Relaxed structures from a DFT study of Al(N(CH3)2)2F adsorbed on Al/Co-terminated CoAl(110)

They can include metastable forms and reference structures, such as a clean host or a free molecule. Learned potentials proposed many of the starting structures, and made any amorphous part.

A slab (Al33C4Co32FH12N2), relaxed in rev-vdW-DF2 with the first 32 atoms held:
84
Lattice="9.8332 0 0 -3.2777 9.2708 0 0 0 25" pbc="T T F"
Al 0 0 6
Co 2.458 0 6
Al 4.917 0 6
Co 7.375 0 6
Co -0.819 2.318 6
Al 1.639 2.318 6
Co 4.097 2.318 6
Al 6.555 2.318 6
Al -1.639 4.635 6
Co 0.819 4.635 6
Al 3.278 4.635 6
Co 5.736 4.635 6
Co -2.458 6.953 6
Al 0 6.953 6
Co 2.458 6.953 6
Al 4.917 6.953 6
Co 0.819 1.159 8.007
Al 3.278 1.159 8.007
Co 5.736 1.159 8.007
Al 8.194 1.159 8.007
Al 0 3.477 8.007
Co 2.458 3.477 8.007
Al 4.917 3.477 8.007
Co 7.375 3.477 8.007
Co -0.819 5.794 8.007
Al 1.639 5.794 8.007
Co 4.097 5.794 8.007
Al 6.555 5.794 8.007
Al -1.639 8.112 8.007
Co 0.819 8.112 8.007
Al 3.278 8.112 8.007
Co 5.736 8.112 8.007
Co 2.437 0.016 10
Al 4.916 0 10.001
Co -0.794 2.301 10.01
Co 4.093 2.324 9.98
Al 6.549 2.322 10.006
Al -1.639 4.636 10.001
Co 0.821 4.633 9.985
Al 3.275 4.638 10.008
Co 5.728 4.637 9.98
Al 0.003 6.951 10.003
Co 2.461 6.952 9.986
Co 7.353 6.968 10
Co 4.122 9.252 10.01
Al -0.001 0 10.11
Al 1.634 2.314 10.06
Al 4.918 6.959 10.06
Co 5.719 1.159 11.923
Co 2.473 3.519 11.945
Co 7.369 3.493 11.923
Co -0.835 5.805 11.919
Co 4.062 5.766 11.945
Co 0.805 8.124 11.92
Al 8.141 1.196 12.016
Al -1.623 8.101 12.024
Al 3.309 1.181 12.053
Al -0.015 3.522 12.079
Al 4.923 3.472 12.144
Al 1.609 5.815 12.138
Al 6.546 5.757 12.053
Al 3.23 8.111 12.079
Co 0.847 1.203 12.26
Co 5.705 8.07 12.259
Al 9.37 0.323 14.233
N 1.193 1.196 14.384
N 5.834 7.739 14.383
H -1.975 7.05 14.523
H -0.747 8.8 14.528
H 1.949 3.165 14.716
H 4.242 6.355 14.712
H 3.289 1.108 14.804
H 0.162 3.033 14.753
H 6.632 5.799 14.803
H 3.756 8.08 14.754
C 2.364 0.521 14.969
C 1.1 2.528 15.024
C 6.869 6.869 14.966
C 4.551 7.37 15.023
F 8.258 1.103 15.236
H 2.232 0.411 16.062
H 1.117 2.418 16.125
H 6.931 7.032 16.059
H 4.661 7.389 16.123

A slab (Al33C4Co32FH12N2), relaxed in rev-vdW-DF2 with the first 32 atoms held:
84
Lattice="9.8332 0 0 -3.2777 9.2708 0 0 0 25" pbc="T T F"
Al 0 0 6
Co 2.458 0 6
Al 4.917 0 6
Co 7.375 0 6
Co -0.819 2.318 6
Al 1.639 2.318 6
Co 4.097 2.318 6
Al 6.555 2.318 6
Al -1.639 4.635 6
Co 0.819 4.635 6
Al 3.278 4.635 6
Co 5.736 4.635 6
Co -2.458 6.953 6
Al 0 6.953 6
Co 2.458 6.953 6
Al 4.917 6.953 6
Co 0.819 1.159 8.007
Al 3.278 1.159 8.007
Co 5.736 1.159 8.007
Al 8.194 1.159 8.007
Al 0 3.477 8.007
Co 2.458 3.477 8.007
Al 4.917 3.477 8.007
Co 7.375 3.477 8.007
Co -0.819 5.794 8.007
Al 1.639 5.794 8.007
Co 4.097 5.794 8.007
Al 6.555 5.794 8.007
Al -1.639 8.112 8.007
Co 0.819 8.112 8.007
Al 3.278 8.112 8.007
Co 5.736 8.112 8.007
Al 0.004 0.004 10.021
Al 4.919 0 10.009
Co 7.386 0.011 10.014
Al 1.642 2.32 9.999
Co 4.096 2.322 9.992
Al 6.557 2.317 10.013
Co 9.002 2.307 10.02
Al -1.639 4.636 10.007
Co 0.825 4.635 9.991
Al 3.277 4.634 10.022
Co 5.732 4.635 9.999
Co 2.461 6.949 10
Al 4.91 6.943 9.995
Co -2.45 6.967 10.014
Al 0 6.954 10.013
Co -0.824 9.256 10.02
Co 0.836 1.174 11.901
Co 5.752 1.161 11.921
Co 2.452 3.465 11.938
Co 7.377 3.468 11.927
Co -0.819 5.806 11.918
Co 4.099 5.796 11.94
Co 0.813 8.108 11.928
Co 5.728 8.1 11.918
Al 3.293 1.152 12.106
Al -0.007 3.486 12.1
Al 4.917 3.474 12.132
Al 1.638 5.791 12.132
Al 6.561 5.81 12.109
Al 3.294 8.123 12.115
Al 8.198 1.147 12.51
Al -1.65 8.104 12.513
Al 5.934 8.392 14.268
N 8.401 0.899 14.54
N -1.957 8.168 14.544
H 1.988 0.911 14.733
H 0.306 2.121 14.678
H 7.566 6.063 14.764
H 3.205 9.263 14.8
H -0.616 6.62 15.142
C 7.104 0.782 15.25
H 6.547 1.733 15.182
C -0.65 1.962 15.199
H 8.629 2.919 15.175
C -1.687 6.877 15.224
H -0.094 8.954 15.209
C -1.17 9.21 15.232
F 5.226 7.424 15.464
H 1.798 0.039 16.288
H 7.264 0.525 16.31
H -0.443 1.708 16.254
H -1.972 6.934 16.288

A slab (Al33C4Co32FH12N2), relaxed in rev-vdW-DF2 with the first 32 atoms held:
84
Lattice="9.8332 0 0 -3.2777 9.2708 0 0 0 25" pbc="T T F"
Al 0 0 6
Co 2.458 0 6
Al 4.917 0 6
Co 7.375 0 6
Co -0.819 2.318 6
Al 1.639 2.318 6
Co 4.097 2.318 6
Al 6.555 2.318 6
Al -1.639 4.635 6
Co 0.819 4.635 6
Al 3.278 4.635 6
Co 5.736 4.635 6
Co -2.458 6.953 6
Al 0 6.953 6
Co 2.458 6.953 6
Al 4.917 6.953 6
Co 0.819 1.159 8.007
Al 3.278 1.159 8.007
Co 5.736 1.159 8.007
Al 8.194 1.159 8.007
Al 0 3.477 8.007
Co 2.458 3.477 8.007
Al 4.917 3.477 8.007
Co 7.375 3.477 8.007
Co -0.819 5.794 8.007
Al 1.639 5.794 8.007
Co 4.097 5.794 8.007
Al 6.555 5.794 8.007
Al -1.639 8.112 8.007
Co 0.819 8.112 8.007
Al 3.278 8.112 8.007
Co 5.736 8.112 8.007
Al 0.004 0.005 10.013
Co 2.459 0.003 9.992
Al 4.921 0.004 9.998
Co -0.819 2.316 9.995
Al 1.635 2.316 10.011
Co 4.091 2.316 9.98
Al 6.558 2.311 10.011
Co 0.828 4.644 10.017
Co 5.72 4.645 10.002
Al 8.195 4.631 9.992
Co 2.469 6.93 10.036
Al -0.003 6.957 10.016
Co 7.367 6.962 9.981
Co 4.105 9.266 9.993
Al 3.282 4.649 10.068
Al 4.908 6.947 10.06
Co 5.735 1.139 11.933
Co 0.823 1.16 11.945
Co 7.379 3.493 11.919
Co -0.867 5.781 11.904
Co 0.833 8.152 11.911
Co 5.762 8.152 11.945
Al 4.922 3.423 12.043
Co 2.463 3.47 11.964
Al 8.19 1.184 12.144
Al 0.007 3.468 12.133
Al 6.566 5.813 12.063
Al -1.615 8.117 12.131
Al 3.286 8.122 12.085
Al 3.273 1.173 12.154
Al 1.544 5.828 12.242
Co 4.131 5.783 12.205
Al 2.849 4.399 14.153
F 1.51 5.61 14.204
N 4.28 5.658 14.321
H 5.791 4.146 14.494
H 3.044 7.363 14.699
H 6.363 5.801 14.813
C 5.504 5.112 14.938
H 4.804 7.651 14.865
C 3.991 6.922 15.034
H 3.317 1.212 15.195
H 0.918 1.914 15.188
N 2.596 3.2 15.512
H 4.57 2.431 15.55
H 0.525 3.604 15.629
C 3.538 2.133 15.785
C 1.236 2.784 15.808
H 5.344 4.965 16.023
H 3.912 6.732 16.122
H 3.5 1.842 16.853
H 1.148 2.48 16.868

A slab (Al33C4Co32FH12N2), relaxed in rev-vdW-DF2 with the first 32 atoms held:
84
Lattice="9.8332 0 0 -3.2777 9.2708 0 0 0 25" pbc="T T F"
Al 0 0 6
Co 2.458 0 6
Al 4.917 0 6
Co 7.375 0 6
Co -0.819 2.318 6
Al 1.639 2.318 6
Co 4.097 2.318 6
Al 6.555 2.318 6
Al -1.639 4.635 6
Co 0.819 4.635 6
Al 3.278 4.635 6
Co 5.736 4.635 6
Co -2.458 6.953 6
Al 0 6.953 6
Co 2.458 6.953 6
Al 4.917 6.953 6
Co 0.819 1.159 8.007
Al 3.278 1.159 8.007
Co 5.736 1.159 8.007
Al 8.194 1.159 8.007
Al 0 3.477 8.007
Co 2.458 3.477 8.007
Al 4.917 3.477 8.007
Co 7.375 3.477 8.007
Co -0.819 5.794 8.007
Al 1.639 5.794 8.007
Co 4.097 5.794 8.007
Al 6.555 5.794 8.007
Al -1.639 8.112 8.007
Co 0.819 8.112 8.007
Al 3.278 8.112 8.007
Co 5.736 8.112 8.007
Al 0.003 -0.001 10.003
Al 4.923 0 10.013
Co -0.815 2.314 9.98
Al 1.64 2.314 10.003
Co 4.097 2.321 9.995
Al 6.557 2.324 10.002
Co 0.829 4.643 10.035
Al 3.27 4.637 10.024
Co 5.73 4.64 9.988
Al 8.189 4.631 10.002
Al 0.001 6.946 10.013
Al 4.913 6.96 10.021
Co 7.372 6.951 9.994
Co -0.819 9.269 9.982
Co 4.092 9.26 10.034
Co 2.458 6.953 10.053
Co 0.836 1.145 11.922
Co 5.749 1.19 11.918
Co 2.47 3.43 11.928
Co 7.367 3.482 11.928
Co -0.844 5.771 11.92
Co 0.853 8.085 11.91
Co 5.778 8.117 11.925
Co 4.085 5.807 11.953
Al 3.301 1.125 12.103
Al 8.208 1.184 12.085
Al -0.021 3.453 12.081
Al 4.921 3.514 12.145
Al 6.523 5.78 12.149
Al -1.604 8.099 12.107
Al 1.605 5.754 12.425
Al 3.301 8.156 12.428
H 2.599 3.499 14.24
Al 3.624 6.129 14.298
H 5.725 8.008 14.314
N 1.784 5.467 14.456
N 3.592 8.082 14.463
H 8.346 0.313 14.842
H 0.904 3.547 14.807
H 1.594 8.701 14.848
C 1.883 4.054 14.882
H 0.499 7.103 14.901
C 4.936 8.49 14.926
H 6.108 0.637 15.228
H -0.185 5.508 15.244
C 0.742 6.107 15.286
C 2.6 8.828 15.264
F 4.522 5.501 15.583
H 2.243 3.98 15.924
H 5.097 8.193 15.978
H 1.058 6.185 16.341
H 2.607 8.506 16.321

A slab (Al33C4Co32FH12N2), relaxed in rev-vdW-DF2 with the first 32 atoms held:
84
Lattice="9.8332 0 0 -3.2777 9.2708 0 0 0 25" pbc="T T F"
Al 0 0 6
Co 2.458 0 6
Al 4.917 0 6
Co 7.375 0 6
Co -0.819 2.318 6
Al 1.639 2.318 6
Co 4.097 2.318 6
Al 6.555 2.318 6
Al -1.639 4.635 6
Co 0.819 4.635 6
Al 3.278 4.635 6
Co 5.736 4.635 6
Co -2.458 6.953 6
Al 0 6.953 6
Co 2.458 6.953 6
Al 4.917 6.953 6
Co 0.819 1.159 8.007
Al 3.278 1.159 8.007
Co 5.736 1.159 8.007
Al 8.194 1.159 8.007
Al 0 3.477 8.007
Co 2.458 3.477 8.007
Al 4.917 3.477 8.007
Co 7.375 3.477 8.007
Co -0.819 5.794 8.007
Al 1.639 5.794 8.007
Co 4.097 5.794 8.007
Al 6.555 5.794 8.007
Al -1.639 8.112 8.007
Co 0.819 8.112 8.007
Al 3.278 8.112 8.007
Co 5.736 8.112 8.007
Co 2.445 0.005 9.999
Co 7.387 0.018 10.023
Co 4.087 2.329 9.975
Al 6.553 2.324 10.019
Co 9.017 2.286 10.05
Al -1.635 4.638 9.995
Co 0.828 4.629 9.992
Al 3.283 4.642 10.008
Co 5.736 4.644 9.994
Al 0.001 6.943 10.008
Co 2.46 6.948 9.988
Al 4.92 6.962 10.025
Co 7.368 6.952 9.982
Al 1.64 9.265 9.978
Al 0.003 0.014 10.076
Al 1.627 2.309 10.057
Co 5.673 1.143 11.887
Co 2.486 3.519 11.937
Co 7.387 3.526 11.912
Co -0.827 5.769 11.929
Co 4.096 5.791 11.943
Co 0.828 8.129 11.904
Al 3.285 1.177 12.044
Al -1.634 8.056 12.043
Co 5.756 8.146 11.998
Al 0.003 3.478 12.073
Al 4.941 3.48 12.12
Al 1.627 5.817 12.135
Al 3.292 8.097 12.088
Co 0.865 1.156 12.208
Al 6.543 5.83 12.176
Al 8.047 1.182 12.396
Al 6.247 9.162 14.225
N 1.235 1.036 14.3
N 7.933 0.989 14.462
H -0.9 8.489 14.49
H 3.335 0.712 14.645
H 8.39 3.069 14.645
H 2.255 2.852 14.747
H 0.491 3.01 14.655
H 3.682 8.357 14.652
H 5.883 0.505 14.84
C 2.352 0.251 14.872
C 1.298 2.346 14.977
C 6.893 0.111 15.05
C 7.852 2.276 15.181
H 6.798 2.6 15.239
F 6.365 8.074 15.513
H 2.241 0.195 15.969
H 7.035 0.04 16.143
H 1.23 2.214 16.074
H 8.247 2.194 16.209
